Relaxed structures: HfNCl on Bi2Te3

In the stack, the two sheets are strained by up to about 3% to share a cell.

The stack (Bi18Cl26Hf26N26Te27), relaxed in r2SCAN+rVV10:
123
Lattice="12.9814 0 0 -6.4907 11.2422 0 0 0 31.3518" pbc="T T F"
Te 0 0 6.977
Te 4.327 0 6.978
Te 8.655 0 6.978
Te -2.163 3.748 6.978
Te 2.163 3.747 6.978
Te 6.491 3.747 6.978
Te -4.328 7.495 6.978
Te 0 7.495 6.977
Te 4.327 7.495 6.978
Bi 0 2.498 8.716
Bi 4.327 2.498 8.717
Bi 8.654 2.498 8.717
Bi -2.162 6.246 8.717
Bi 2.163 6.247 8.717
Bi 6.491 6.246 8.716
Bi -4.327 9.993 8.716
Bi 0 9.992 8.718
Bi 4.327 9.994 8.717
Te 6.492 1.25 10.777
Te 10.818 1.248 10.777
Te 2.164 1.25 10.777
Te -0.002 4.997 10.776
Te 4.327 4.996 10.778
Te 8.654 4.997 10.779
Te -2.163 8.745 10.775
Te 2.164 8.743 10.774
Te 6.491 8.744 10.778
Bi -0.001 0.001 12.84
Bi 8.653 -0.001 12.836
Bi -2.16 3.747 12.836
Bi 2.163 3.747 12.837
Bi 6.49 3.746 12.831
Bi -4.326 7.496 12.834
Bi 0.001 7.495 12.836
Bi 4.325 7.498 12.835
Bi -2.165 11.24 12.837
Te -0.001 2.497 14.584
Te 4.318 2.499 14.573
Te 8.653 2.49 14.571
Te -2.157 6.242 14.577
Te 2.16 6.252 14.58
Te 6.494 6.25 14.564
Te -4.322 9.995 14.581
Te -0.002 9.99 14.584
Te 4.328 9.996 14.581
Cl 11.294 0.748 18.16
Cl 1.809 1.61 18.158
Cl 5.313 2.479 18.175
Cl 8.8 3.35 18.178
Cl -0.689 4.21 18.16
Cl 2.811 5.061 18.168
Cl 6.3 5.931 18.186
Cl -3.195 6.806 18.171
Cl 0.308 7.663 18.158
Cl 3.803 8.521 18.163
Cl 7.293 9.391 18.166
Cl -2.186 10.26 18.158
Cl 1.312 11.128 18.163
Hf 5.803 0.458 19.957
Hf 9.298 1.323 19.957
Hf -0.189 2.188 19.954
Hf 3.305 3.053 19.957
Hf 6.801 3.917 19.962
Hf -2.686 4.783 19.958
Hf 0.809 5.647 19.955
Hf 4.304 6.511 19.959
Hf 7.799 7.377 19.96
Hf -1.687 8.242 19.955
Hf 1.808 9.106 19.955
Hf 5.303 9.971 19.956
Hf -4.183 10.836 19.955
N 0.31 0.17 20.391
N 3.805 1.034 20.392
N 7.301 1.898 20.395
N 10.797 2.764 20.393
N 1.307 3.629 20.391
N 4.802 4.493 20.396
N 8.3 5.359 20.396
N -1.188 6.225 20.392
N 2.306 7.088 20.392
N 5.801 7.954 20.395
N -3.683 8.82 20.393
N -0.189 9.682 20.391
N 3.306 10.547 20.392
N 5.802 0.458 22.1
N 9.298 1.323 22.1
N -0.189 2.187 22.1
N 3.305 3.052 22.1
N 6.801 3.917 22.102
N -2.685 4.782 22.101
N 0.809 5.647 22.099
N 4.304 6.512 22.101
N 7.8 7.377 22.1
N -1.687 8.242 22.1
N 1.808 9.106 22.1
N 5.303 9.972 22.1
N -4.184 10.836 22.1
Hf 0.31 0.17 22.536
Hf 3.805 1.035 22.536
Hf 7.3 1.899 22.537
Hf 10.796 2.764 22.537
Hf 1.308 3.629 22.536
Hf 4.803 4.493 22.538
Hf 8.299 5.359 22.538
Hf -1.188 6.224 22.537
Hf 2.307 7.088 22.537
Hf 5.802 7.954 22.537
Hf -3.684 8.819 22.537
Hf -0.189 9.683 22.536
Hf 3.306 10.547 22.536
Cl 11.296 0.746 24.327
Cl 1.807 1.611 24.327
Cl 5.303 2.478 24.326
Cl 8.797 3.341 24.327
Cl -0.686 4.207 24.326
Cl 2.807 5.068 24.326
Cl 6.302 5.936 24.326
Cl -3.186 6.802 24.326
Cl 0.308 7.663 24.327
Cl 3.805 8.529 24.326
Cl 7.3 9.393 24.326
Cl -2.186 10.259 24.326
Cl 1.307 11.125 24.326
